Relaxed point defects in SSe3 (C2)

Each is one defect in a periodic cell, named by the atoms that it adds and removes. Nearby atoms may have rearranged, and its site needn't be the most stable one. Unless it was free, the lattice is the bulk crystal's, which may come from another functional.

One S vacancy (S23Se72, charge -4), relaxed in r2SCAN+rVV10:
95
Lattice="7.5135 8.6242 -0.0001 7.5135 -8.6242 -0.0001 -0.1018 0 -19.4824" pbc="T T T"
S 11.023 -1.367 -19.466
S 7.393 5.287 -19.468
S 7.181 -3.823 -19.41
S 3.931 -1.54 -19.425
S 3.536 2.985 -19.438
S 8.133 -0.391 -18.072
S 0.7 -0.197 -18.074
S 11.87 1.736 -18.052
S 4.677 -2.843 -17.996
S 11.775 -2.569 -18.001
S 4.429 1.776 -18.014
S 8.14 4.007 -18.041
Se 7.194 -4.821 -16.619
Se 6.588 -0.564 -16.459
Se 14.208 -0.272 -16.455
Se 10.135 -2.764 -16.406
Se 2.984 -2.715 -16.435
Se 2.884 1.641 -16.401
Se 10.304 1.662 -16.444
Se 6.593 3.915 -16.42
Se 7.475 -7.294 -14.846
Se 11.123 -1.266 -14.808
Se 7.411 0.956 -14.8
Se 11.236 3.113 -14.803
Se 7.455 5.397 -14.766
Se 7.555 -3.506 -14.738
Se 3.83 -1.302 -14.747
Se 3.726 3.099 -14.723
Se 8.388 3.902 -13.163
Se 4.759 -2.773 -13.096
Se 11.995 -2.646 -13.088
Se 8.295 -0.49 -13.122
Se 0.776 -0.278 -13.096
Se 4.657 1.596 -13.087
Se 12.07 1.641 -13.127
Se 8.381 -4.906 -12.955
Se 3.024 -2.7 -11.391
Se 10.311 -2.699 -11.385
Se 6.627 -0.516 -11.408
Se 14.185 -0.319 -11.397
Se 10.345 1.615 -11.444
Se 6.709 3.798 -11.448
Se 6.618 -4.929 -11.336
Se 3.06 1.623 -11.323
Se 7.521 5.318 -9.771
Se 7.582 -7.505 -9.658
Se 11.211 -1.214 -9.731
Se 7.534 0.937 -9.732
Se 4.121 3.055 -9.722
Se 11.171 3.091 -9.73
Se 7.458 -3.496 -9.628
Se 3.908 -1.408 -9.635
Se 8.753 -4.885 -8.263
Se 12.068 -2.667 -8.088
Se 8.319 -0.607 -8.085
Se 4.804 1.56 -8.053
Se 8.327 3.855 -8.082
Se 0.833 -0.447 -8.028
Se 11.965 1.66 -8.02
Se 4.754 -3.023 -7.942
Se 10.157 -2.979 -6.527
Se 2.894 -2.723 -6.351
Se 6.574 -0.631 -6.416
Se 14.118 -0.429 -6.393
Se 10.088 1.562 -6.395
Se 2.959 1.673 -6.405
Se 6.571 3.852 -6.381
Se 6.206 -4.987 -6.249
Se 7.448 -3.527 -4.894
Se 7.364 -7.455 -4.779
Se 11.028 -1.384 -4.82
Se 7.353 0.908 -4.761
Se 3.815 -1.335 -4.692
Se 10.805 3.038 -4.714
Se 3.765 3.108 -4.708
Se 7.392 5.318 -4.701
Se 8.225 -4.899 -3.104
Se 4.738 -2.881 -3.058
Se 8.288 -0.544 -3.106
Se 0.749 -0.345 -3.059
Se 11.823 1.599 -3.1
Se 11.885 -2.667 -3.04
Se 4.584 1.625 -3.002
Se 8.163 3.805 -3.001
S 6.62 -4.835 -1.505
S 6.732 -0.512 -1.494
S 3.19 -2.653 -1.426
S 10.293 -2.601 -1.421
S 14.262 -0.166 -1.448
S 2.98 1.712 -1.421
S 10.339 1.682 -1.435
S 6.613 4.069 -1.386
S 7.397 0.796 -0.055
S 7.52 -7.528 -0.016
S 11.186 2.94 -0.023

One S vacancy (S23Se72, charge +1, atomic moments summing to 0.6 μB), loosely relaxed in r2SCAN+rVV10:
95
Lattice="7.5135 8.6242 -0.0001 7.5135 -8.6242 -0.0001 -0.1018 0 -19.4824" pbc="T T T"
S 3.663 3 -19.468
S 8.124 -4.782 -18.056
S 12.039 1.676 -18.062
S 8.211 3.966 -18.067
S 4.329 -2.462 -18.033
S 11.955 -2.539 -18.034
S 8.189 -0.484 -18.044
S 4.442 1.74 -18.036
S 1.196 -0.972 -17.579
Se 10.418 1.535 -16.525
Se 6.65 3.783 -16.463
Se 6.569 -4.872 -16.447
Se 10.373 -2.699 -16.449
Se 2.659 -2.532 -16.419
Se 6.641 -0.509 -16.434
Se 2.888 1.659 -16.419
Se 6.943 7.933 -16.419
Se 11.118 3.071 -14.854
Se 7.419 -3.398 -14.776
Se 11.231 -1.237 -14.774
Se 7.539 0.934 -14.768
Se 7.533 -7.672 -14.744
Se 3.646 -1.067 -14.723
Se 3.732 3.122 -14.746
Se 7.449 5.224 -14.737
Se 8.249 -4.866 -13.088
Se 4.379 -2.672 -13.12
Se 12.07 -2.697 -13.083
Se 8.362 -0.562 -13.094
Se 4.587 1.608 -13.086
Se 12.039 1.692 -13.128
Se 0.755 -0.531 -13.031
Se 8.337 3.763 -13.048
Se 10.35 1.631 -11.453
Se 6.541 -4.81 -11.42
Se 10.357 -2.707 -11.42
Se 2.749 -2.639 -11.386
Se 6.643 -0.543 -11.438
Se 14.058 -0.493 -11.387
Se 2.882 1.627 -11.412
Se 6.623 3.781 -11.393
Se 7.455 -3.36 -9.762
Se 7.475 0.915 -9.751
Se 11.171 3.11 -9.757
Se 7.439 -7.637 -9.746
Se 3.684 -1.174 -9.736
Se 11.195 -1.228 -9.745
Se 3.731 3.086 -9.727
Se 7.447 5.275 -9.729
Se 8.303 -4.833 -8.097
Se 4.549 -2.676 -8.098
Se 12.077 -2.686 -8.071
Se 8.311 -0.558 -8.073
Se 0.769 -0.494 -8.083
Se 12.043 1.627 -8.099
Se 8.278 3.791 -8.052
Se 4.573 1.613 -8.042
Se 6.589 -4.821 -6.434
Se 2.858 -2.701 -6.41
Se 10.377 -2.697 -6.399
Se 6.599 -0.555 -6.409
Se 14.097 -0.524 -6.411
Se 2.848 1.627 -6.39
Se 10.348 1.604 -6.417
Se 6.597 3.836 -6.372
Se 7.356 -7.59 -4.793
Se 7.446 -3.374 -4.738
Se 3.721 -1.25 -4.726
Se 11.244 -1.222 -4.727
Se 7.435 0.931 -4.742
Se 11.241 3.047 -4.744
Se 3.704 3.085 -4.703
Se 7.513 5.265 -4.694
Se 8.315 -4.845 -3.07
Se 4.582 -2.727 -3.067
Se 8.341 -0.51 -3.072
Se 12.121 1.586 -3.064
Se 8.344 3.759 -3.055
Se 12.079 -2.674 -3.028
Se 0.609 -0.43 -2.958
Se 4.481 1.6 -3.006
S 6.732 -4.828 -1.48
S 2.972 -2.626 -1.511
S 6.778 -0.417 -1.468
S 10.551 1.755 -1.453
S 6.763 3.856 -1.467
S 10.492 -2.567 -1.449
S 2.918 1.785 -1.411
S 14.411 -0.046 -1.309
S 3.753 -1.335 -0.087
S 7.419 -3.551 -0.021
S 11.289 -1.321 -0.015
S 7.553 0.798 -0.002
S 11.381 2.949 -0.002
S 7.482 5.159 -0.047

One S vacancy (S23Se72, charge -1, atomic moments summing to 0.6 μB), relaxed in r2SCAN+rVV10:
95
Lattice="7.5135 8.6242 -0.0001 7.5135 -8.6242 -0.0001 -0.1018 0 -19.4824" pbc="T T T"
S 7.45 -7.642 -19.452
S 3.806 -1.441 -19.416
S 3.596 2.984 -19.443
S 7.365 -3.763 -19.283
S 8.165 -0.444 -18.057
S 4.479 -2.756 -17.962
S 11.924 -2.528 -18.05
S 0.696 -0.309 -18.027
S 11.859 1.737 -18.038
S 4.417 1.763 -18
S 8.156 3.945 -18.036
Se 6.773 -4.967 -16.53
Se 10.303 -2.789 -16.502
Se 6.59 -0.588 -16.475
Se 14.151 -0.403 -16.452
Se 10.255 1.628 -16.462
Se 2.839 -2.679 -16.422
Se 2.828 1.68 -16.42
Se 6.577 3.854 -16.442
Se 7.428 -7.455 -14.831
Se 7.492 -3.557 -14.846
Se 11.092 -1.269 -14.837
Se 3.734 -1.234 -14.774
Se 7.393 0.902 -14.794
Se 11.098 3.085 -14.789
Se 7.429 5.322 -14.762
Se 3.707 3.1 -14.728
Se 8.374 -4.918 -13.058
Se 4.61 -2.727 -13.122
Se 12.033 -2.647 -13.137
Se 8.275 -0.553 -13.119
Se 0.768 -0.4 -13.129
Se 4.574 1.607 -13.069
Se 11.997 1.617 -13.143
Se 8.262 3.812 -13.108
Se 6.632 -4.897 -11.42
Se 2.901 -2.699 -11.441
Se 10.354 -2.699 -11.433
Se 6.596 -0.563 -11.428
Se 14.139 -0.454 -11.445
Se 2.887 1.586 -11.381
Se 10.308 1.603 -11.447
Se 6.575 3.838 -11.418
Se 11.203 -1.206 -9.766
Se 7.44 0.925 -9.762
Se 11.18 3.078 -9.784
Se 7.453 5.314 -9.758
Se 7.478 -7.642 -9.726
Se 7.473 -3.429 -9.743
Se 3.743 -1.254 -9.748
Se 3.734 3.064 -9.709
Se 8.347 -4.874 -8.059
Se 4.59 -2.741 -8.074
Se 12.075 -2.652 -8.079
Se 0.814 -0.503 -8.053
Se 8.317 -0.538 -8.093
Se 12.04 1.63 -8.098
Se 8.301 3.836 -8.088
Se 4.595 1.6 -8.031
Se 6.635 -4.885 -6.391
Se 2.902 -2.698 -6.378
Se 10.375 -2.692 -6.398
Se 6.627 -0.567 -6.406
Se 14.147 -0.476 -6.374
Se 10.339 1.625 -6.42
Se 6.613 3.831 -6.398
Se 2.904 1.607 -6.344
Se 7.512 -7.632 -4.696
Se 7.513 -3.434 -4.704
Se 3.797 -1.28 -4.69
Se 11.211 -1.2 -4.722
Se 7.466 0.923 -4.737
Se 3.776 3.077 -4.68
Se 11.206 3.091 -4.74
Se 7.461 5.305 -4.718
Se 8.334 -0.538 -3.064
Se 12.041 1.631 -3.054
Se 8.365 -4.864 -3.02
Se 4.657 -2.774 -3.019
Se 12.015 -2.649 -3.012
Se 0.815 -0.48 -2.997
Se 4.615 1.619 -2.992
Se 8.304 3.83 -3.042
S 6.765 -0.491 -1.466
S 10.442 1.717 -1.483
S 6.753 -4.706 -1.368
S 3.08 -2.583 -1.417
S 10.427 -2.555 -1.427
S 14.283 -0.264 -1.405
S 3.019 1.699 -1.414
S 6.736 3.962 -1.443
S 11.232 -1.302 0
S 7.481 0.79 -0.022
S 11.206 2.957 -0.021
S 7.523 5.207 -0.004

One interstitial Se atom (S24Se73, charge +2), loosely relaxed in r2SCAN+rVV10:
97
Lattice="7.5135 8.6242 -0.0001 7.5135 -8.6242 -0.0001 -0.1018 0 -19.4824" pbc="T T T"
S 7.307 -7.851 -19.476
S 3.801 2.989 -19.458
S 7.339 0.85 -19.418
S 11.247 2.783 -19.36
S 8.341 -4.598 -18.313
S 11.995 -2.462 -18.176
S 4.379 -2.338 -18.033
S 0.64 -0.428 -18.03
S 11.635 1.327 -17.965
S 4.392 1.674 -18
S 8.233 3.893 -18.033
S 8.055 -0.431 -17.948
Se 6.779 -5.525 -17.054
Se 10.502 -2.725 -16.524
Se 6.622 3.835 -16.47
Se 2.795 -2.586 -16.445
Se 14.109 -0.629 -16.425
Se 10.067 1.446 -16.381
Se 2.766 1.694 -16.449
Se 6.561 -0.367 -16.302
Se 6.147 -3.759 -15.648
Se 11.253 -1.258 -14.795
Se 11.038 2.963 -14.829
Se 7.451 5.298 -14.779
Se 7.4 -7.784 -14.723
Se 3.566 -1.099 -14.743
Se 7.376 1.203 -14.68
Se 3.68 3.094 -14.742
Se 8.049 -3.171 -14.43
Se 12.131 -2.699 -13.099
Se 4.461 -2.579 -13.084
Se 4.501 1.606 -13.059
Se 11.967 1.617 -13.102
Se 8.348 3.873 -13.071
Se 8.392 -5 -12.975
Se 0.733 -0.596 -13.025
Se 8.362 -0.178 -13.011
Se 10.378 -2.683 -11.469
Se 6.612 -4.794 -11.419
Se 2.841 -2.627 -11.353
Se 14.037 -0.538 -11.368
Se 6.665 -0.382 -11.377
Se 2.805 1.548 -11.381
Se 6.636 3.797 -11.411
Se 10.339 1.705 -11.348
Se 7.492 -3.338 -9.756
Se 11.171 -1.22 -9.764
Se 3.681 3.07 -9.751
Se 7.403 -7.701 -9.7
Se 3.723 -1.149 -9.688
Se 11.261 3.158 -9.687
Se 7.466 5.265 -9.721
Se 7.473 1.048 -9.639
Se 8.306 -4.846 -8.102
Se 12.045 -2.697 -8.103
Se 4.626 -2.635 -8.05
Se 0.745 -0.548 -8.033
Se 8.318 -0.464 -8.002
Se 12.044 1.612 -8.044
Se 4.537 1.652 -8.042
Se 8.346 3.815 -8.046
Se 6.588 -4.862 -6.456
Se 10.322 -2.728 -6.453
Se 2.917 -2.682 -6.393
Se 14.059 -0.554 -6.377
Se 2.811 1.615 -6.395
Se 10.362 1.678 -6.358
Se 6.634 3.776 -6.384
Se 6.607 -0.483 -6.343
Se 7.45 -3.374 -4.804
Se 11.144 -1.263 -4.756
Se 3.7 3.11 -4.754
Se 7.407 -7.703 -4.702
Se 3.713 -1.189 -4.711
Se 11.282 3.108 -4.676
Se 7.514 5.26 -4.734
Se 7.487 0.948 -4.647
Se 8.311 -4.85 -3.157
Se 12.082 -2.721 -3.126
Se 4.612 -2.641 -3.05
Se 8.379 3.8 -3.068
Se 8.269 -0.551 -2.968
Se 0.774 -0.518 -3.023
Se 12.005 1.573 -3.002
Se 4.511 1.667 -3.04
S 6.72 -4.791 -1.59
S 10.493 -2.76 -1.551
S 3.013 -2.644 -1.487
S 6.807 3.901 -1.468
S 14.206 -0.493 -1.446
S 6.669 -0.358 -1.401
S 10.42 1.796 -1.428
S 2.965 1.859 -1.426
S 7.406 -3.464 -0.182
S 11.09 -1.39 -0.14
S 3.631 -1.272 -0.075
S 7.591 5.13 -0.017

One interstitial Se atom (S24Se73, charge -2), relaxed in r2SCAN+rVV10:
97
Lattice="7.5135 8.6242 -0.0001 7.5135 -8.6242 -0.0001 -0.1018 0 -19.4824" pbc="T T T"
S 11.294 -1.311 -19.478
S 3.686 2.961 -19.411
S 7.355 5.208 -19.423
S 3.811 -1.427 -19.308
S 8.209 -3.284 -18.851
S 8.216 -0.08 -18.126
S 11.689 1.855 -18.141
S 11.985 -2.546 -17.99
S 0.691 -0.338 -18.041
S 4.488 1.706 -17.974
S 8.024 3.902 -17.968
S 4.322 -2.846 -17.891
S 8.414 -4.972 -17.699
Se 6.685 -0.56 -16.543
Se 14.13 -0.468 -16.456
Se 6.621 -4.983 -16.405
Se 10.359 -2.574 -16.44
Se 2.955 1.452 -16.373
Se 10.253 1.687 -16.412
Se 6.448 3.846 -16.376
Se 2.782 -2.644 -16.293
Se 11.215 -1.141 -14.754
Se 7.32 0.93 -14.793
Se 11.202 3.138 -14.764
Se 7.479 -7.697 -14.708
Se 7.396 -3.508 -14.708
Se 3.819 -1.244 -14.665
Se 3.619 3.062 -14.735
Se 7.332 5.305 -14.718
Se 11.976 -2.673 -13.083
Se 8.273 -0.516 -13.136
Se 12.058 1.64 -13.107
Se 8.254 3.797 -13.109
Se 8.271 -4.946 -13.03
Se 4.616 -2.772 -13.012
Se 0.781 -0.566 -13.031
Se 4.504 1.706 -12.979
Se 10.231 -2.659 -11.457
Se 10.326 1.661 -11.459
Se 6.557 -4.95 -11.371
Se 2.886 -2.709 -11.363
Se 14.079 -0.562 -11.372
Se 6.607 -0.547 -11.418
Se 6.63 3.823 -11.364
Se 2.832 1.762 -11.298
Se 11.045 -1.191 -9.754
Se 7.435 -7.733 -9.69
Se 7.404 -3.464 -9.712
Se 3.725 -1.205 -9.71
Se 7.51 0.892 -9.735
Se 11.215 3.028 -9.719
Se 3.684 3.348 -9.681
Se 7.597 5.278 -9.74
Se 12.075 -2.57 -8.161
Se 11.9 1.432 -8.079
Se 4.633 1.819 -8.082
Se 8.409 3.783 -8.095
Se 8.09 -4.931 -7.979
Se 4.569 -2.697 -8.05
Se 8.165 -0.606 -8.006
Se 0.826 -0.549 -8.007
Se 6.238 -5.079 -6.49
Se 14.123 -0.571 -6.358
Se 6.395 -0.345 -6.397
Se 10.187 1.541 -6.424
Se 6.712 3.821 -6.394
Se 2.88 -2.725 -6.335
Se 3.087 1.79 -6.303
Se 10.321 -3.129 -6.175
Se 6.854 -3.41 -4.917
Se 11.18 -1.355 -4.808
Se 7.522 -7.704 -4.722
Se 7.399 0.939 -4.686
Se 11.07 2.97 -4.7
Se 7.588 5.28 -4.708
Se 3.666 -1.323 -4.635
Se 4.149 3.069 -4.576
Se 8.921 -4.249 -4.277
Se 12.289 -2.528 -3.09
Se 8.17 -0.716 -3.114
Se 0.933 -0.498 -3.062
Se 11.861 1.413 -3.08
Se 8.31 3.811 -2.97
Se 4.698 1.466 -2.902
Se 4.647 -3.071 -2.748
S 10.227 1.377 -1.558
S 10.717 -2.561 -1.482
S 6.706 -0.64 -1.451
S 14.33 -0.376 -1.464
S 3.035 1.753 -1.41
S 6.68 4.026 -1.426
S 3.002 -2.473 -1.306
Se 5.865 -4.756 -1.158
S 7.912 -4.026 -1.236
S 7.315 0.863 -0.144
S 10.712 2.797 -0.144
S 7.513 -7.734 -0.016

One interstitial Se atom (S24Se73, charge -4), relaxed in r2SCAN+rVV10:
97
Lattice="7.5135 8.6242 -0.0001 7.5135 -8.6242 -0.0001 -0.1018 0 -19.4824" pbc="T T T"
S 7.233 5.273 -19.473
S 7.915 -7.823 -19.361
S 11.146 -1.118 -19.394
S 3.918 -1.233 -19.268
Se 12.723 1.886 -18.354
S 10.632 2.53 -18.357
S 8.04 -4.505 -18.06
S 8.067 -0.382 -18.08
S 4.472 -2.798 -18.026
S 11.875 -2.422 -17.984
S 4.499 2.034 -18.02
S 7.896 4.029 -17.966
S 0.925 -0.603 -17.945
Se 6.359 -5.155 -16.651
Se 6.408 -0.611 -16.554
Se 2.886 1.694 -16.457
Se 2.924 -2.882 -16.42
Se 14.327 -0.594 -16.393
Se 10.397 -2.523 -16.275
Se 6.432 4.172 -16.29
Se 10.154 1.054 -15.755
Se 6.882 1.048 -14.956
Se 7.482 -3.443 -14.766
Se 3.782 -1.384 -14.781
Se 7.617 -7.69 -14.721
Se 11.4 2.704 -14.697
Se 3.66 3.09 -14.689
Se 11.473 -1.187 -14.608
Se 7.622 5.439 -14.647
Se 8.435 0.034 -13.486
Se 8.29 -4.903 -13.13
Se 4.724 -2.794 -13.107
Se 8.445 3.777 -13.126
Se 12.314 -2.87 -13.034
Se 1.068 -0.491 -13.033
Se 4.472 1.539 -13.03
Se 12.291 1.543 -12.849
Se 6.866 -0.579 -11.652
Se 10.521 -2.814 -11.466
Se 3.017 -2.766 -11.383
Se 6.818 3.714 -11.397
Se 6.72 -4.802 -11.328
Se 14.39 -0.653 -11.345
Se 2.824 1.7 -11.299
Se 10.447 1.705 -11.317
Se 7.52 0.859 -9.86
Se 7.867 -3.379 -9.784
Se 11.333 -1.279 -9.803
Se 3.776 -1.276 -9.691
Se 3.882 3.126 -9.696
Se 7.589 5.203 -9.674
Se 7.627 -7.899 -9.609
Se 11.311 3.138 -9.629
Se 4.994 -2.664 -8.229
Se 8.358 -0.582 -8.182
Se 8.571 -4.873 -8.12
Se 12.158 -2.654 -8.061
Se 4.674 1.544 -8.085
Se 12.147 1.552 -8.069
Se 8.315 3.774 -7.925
Se 1.097 -0.836 -7.825
Se 6.398 -0.92 -6.717
Se 6.724 -4.867 -6.518
Se 10.386 1.54 -6.453
Se 10.373 -2.673 -6.397
Se 14.189 -0.474 -6.356
Se 2.977 1.566 -6.39
Se 6.441 3.718 -6.372
Se 2.462 -2.56 -6.061
Se 7.391 0.716 -4.895
Se 11.204 3.099 -4.867
Se 7.54 -7.603 -4.757
Se 7.443 -3.375 -4.814
Se 3.753 3.139 -4.765
Se 3.878 -1.256 -4.729
Se 11.165 -1.183 -4.717
Se 7.008 5.308 -4.721
Se 8.13 -0.677 -3.16
Se 12.07 1.66 -3.174
Se 8.421 -4.784 -3.122
Se 0.877 -0.457 -3.07
Se 4.749 1.753 -3.092
Se 8.116 4.008 -3.065
Se 4.422 -2.685 -2.915
Se 11.923 -2.617 -2.933
S 10.272 1.579 -1.898
S 6.836 -4.965 -1.559
S 6.618 -0.409 -1.517
S 3.177 1.744 -1.484
S 14.478 -0.179 -1.356
S 6.599 3.991 -1.423
S 10.357 -2.313 -1.333
S 2.959 -2.09 -1.29
S 10.393 3.293 -0.766
S 7.289 -3.533 -0.131
S 7.468 0.831 -0.097
S 3.708 3.117 -0.031

One interstitial Se atom (S24Se73, charge -1, atomic moments summing to 0.7 μB), relaxed in r2SCAN+rVV10:
97
Lattice="7.5135 8.6242 -0.0001 7.5135 -8.6242 -0.0001 -0.1018 0 -19.4824" pbc="T T T"
S 3.763 -1.426 -19.35
S 3.667 2.966 -19.41
S 7.379 5.218 -19.421
S 8.214 -3.261 -18.833
S 8.215 -0.062 -18.12
S 11.71 1.83 -18.113
S 12.006 -2.552 -17.994
S 0.677 -0.323 -18.043
S 4.46 1.698 -17.978
S 8.043 3.902 -17.972
S 4.344 -2.803 -17.918
S 8.363 -4.977 -17.725
Se 6.69 -0.539 -16.532
Se 14.122 -0.468 -16.455
Se 6.585 -4.96 -16.403
Se 10.376 -2.589 -16.445
Se 2.93 1.461 -16.373
Se 10.262 1.691 -16.392
Se 6.468 3.837 -16.378
Se 2.795 -2.661 -16.321
Se 7.344 0.936 -14.778
Se 7.467 -7.684 -14.72
Se 7.391 -3.496 -14.711
Se 3.799 -1.252 -14.679
Se 11.216 -1.157 -14.748
Se 3.628 3.047 -14.729
Se 11.195 3.138 -14.74
Se 7.347 5.303 -14.719
Se 11.997 -2.683 -13.078
Se 0.794 -0.554 -13.05
Se 8.273 -0.529 -13.126
Se 12.065 1.631 -13.098
Se 8.237 3.808 -13.082
Se 8.268 -4.93 -13.033
Se 4.593 -2.761 -13.007
Se 4.511 1.662 -13.003
Se 10.253 -2.702 -11.451
Se 10.335 1.625 -11.451
Se 6.56 -4.938 -11.367
Se 2.866 -2.688 -11.362
Se 6.605 -0.56 -11.413
Se 14.107 -0.554 -11.38
Se 6.589 3.819 -11.361
Se 2.806 1.67 -11.336
Se 7.448 -7.718 -9.698
Se 7.417 -3.468 -9.695
Se 3.716 -1.191 -9.706
Se 11.077 -1.238 -9.747
Se 7.487 0.901 -9.738
Se 11.206 3.013 -9.719
Se 3.624 3.198 -9.691
Se 7.507 5.297 -9.728
Se 4.586 -2.681 -8.063
Se 12.056 -2.649 -8.114
Se 11.912 1.434 -8.077
Se 4.609 1.715 -8.073
Se 8.387 3.805 -8.096
Se 8.085 -4.94 -7.958
Se 8.179 -0.589 -8.014
Se 0.828 -0.53 -7.997
Se 6.211 -5.068 -6.5
Se 6.441 -0.392 -6.375
Se 10.185 1.539 -6.425
Se 6.721 3.792 -6.385
Se 10.427 -2.924 -6.322
Se 2.905 -2.714 -6.34
Se 14.145 -0.523 -6.331
Se 3.055 1.723 -6.294
Se 6.892 -3.445 -4.859
Se 11.185 -1.248 -4.791
Se 7.514 -7.653 -4.704
Se 7.426 0.922 -4.661
Se 11.071 2.956 -4.694
Se 7.596 5.268 -4.709
Se 3.708 -1.331 -4.639
Se 4.135 3.036 -4.604
Se 8.876 -4.358 -4.219
Se 12.295 -2.529 -3.125
Se 8.164 -0.718 -3.071
Se 0.906 -0.479 -3.055
Se 11.847 1.412 -3.052
Se 8.303 3.808 -2.968
Se 4.686 1.488 -2.903
Se 4.659 -3.042 -2.788
S 10.751 -2.577 -1.5
S 14.321 -0.388 -1.47
S 10.217 1.408 -1.521
S 6.674 -0.58 -1.428
S 3.013 1.769 -1.416
S 6.678 4.052 -1.423
S 7.919 -3.888 -1.279
S 2.999 -2.514 -1.342
Se 5.941 -4.754 -1.243
S 7.31 0.904 -0.123
S 10.771 2.811 -0.115
S 7.483 -7.731 -0.02
S 11.417 -1.321 -0.007

One interstitial S atom (S25Se72, charge +2), relaxed in r2SCAN+rVV10:
97
Lattice="7.5135 8.6242 -0.0001 7.5135 -8.6242 -0.0001 -0.1018 0 -19.4824" pbc="T T T"
S 7.489 0.839 -19.464
S 7.383 -3.484 -19.45
S 11.233 -1.359 -19.45
S 4.359 -2.529 -18.05
S 0.579 -0.469 -18.057
S 4.429 1.747 -18.117
S 8.099 -4.768 -18.008
S 11.899 -2.66 -18.005
S 8.254 -0.435 -18.038
S 11.93 1.761 -18.022
S 8.153 3.944 -18.008
Se 10.265 -2.76 -16.47
Se 14.033 -0.559 -16.47
Se 6.658 -0.546 -16.471
Se 2.853 1.513 -16.548
Se 10.336 1.616 -16.452
Se 6.513 -4.817 -16.427
Se 2.83 -2.587 -16.423
Se 6.566 3.732 -16.429
Se 3.573 3.034 -14.863
Se 7.391 -7.717 -14.819
Se 3.79 -1.143 -14.773
Se 7.485 0.91 -14.776
Se 11.122 3.136 -14.789
Se 7.384 5.206 -14.757
Se 7.393 -3.367 -14.747
Se 11.107 -1.367 -14.74
Se 0.925 -0.555 -13.263
Se 4.623 1.687 -13.177
Se 11.792 -2.966 -13.116
Se 4.572 -2.652 -13.091
Se 8.309 -0.54 -13.066
Se 11.966 1.702 -13.101
Se 8.314 3.76 -13.098
Se 8.208 -4.847 -13.049
Se 6.679 7.488 -11.794
Se 2.945 1.608 -11.487
Se 10.154 -2.821 -11.396
Se 2.856 -2.628 -11.434
Se 6.58 -0.481 -11.418
Se 10.278 1.674 -11.417
Se 6.632 3.723 -11.401
Se 6.568 -4.695 -11.337
S 13.806 0.669 -10.644
Se 11.095 -1.302 -9.811
Se 3.754 3.081 -9.785
Se 7.391 -3.138 -9.728
Se 3.719 -1.191 -9.73
Se 7.45 0.976 -9.724
Se 11.138 3.14 -9.731
Se 7.476 5.167 -9.695
Se 8.036 -7.433 -9.414
Se 4.559 -2.672 -8.054
Se 12.013 -2.672 -8.09
Se 11.982 1.643 -8.068
Se 4.602 1.665 -8.066
Se 8.37 -4.493 -8.013
Se 0.886 -0.623 -7.958
Se 8.304 -0.476 -8.031
Se 8.326 3.702 -8.013
Se 6.651 -4.734 -6.398
Se 2.85 -2.766 -6.392
Se 10.376 -2.588 -6.35
Se 6.589 -0.491 -6.368
Se 14.137 -0.508 -6.384
Se 2.861 1.702 -6.424
Se 6.609 3.793 -6.357
Se 10.368 1.639 -6.341
Se 7.499 -7.653 -4.738
Se 7.447 -3.289 -4.67
Se 3.662 -1.224 -4.747
Se 11.298 -1.141 -4.68
Se 7.459 0.974 -4.694
Se 11.275 3.13 -4.699
Se 3.702 3.152 -4.735
Se 7.512 5.228 -4.678
Se 0.805 -0.495 -3.053
Se 4.507 1.642 -3.072
Se 8.293 -4.782 -3.019
Se 12.109 -2.665 -3.034
Se 4.514 -2.625 -3.027
Se 8.322 -0.499 -3.03
Se 12.159 1.67 -3.038
Se 8.343 3.755 -3.003
S 10.527 -2.531 -1.454
S 14.231 -0.419 -1.489
S 10.564 1.688 -1.466
S 2.925 1.755 -1.494
S 6.729 3.832 -1.452
S 6.711 -4.703 -1.436
S 2.923 -2.55 -1.449
S 6.764 -0.366 -1.425
S 7.471 -7.816 -0.015
S 3.687 -1.284 -0.016
S 3.693 2.994 -0.041
S 11.249 2.971 -0.007
S 7.438 5.113 -0.002
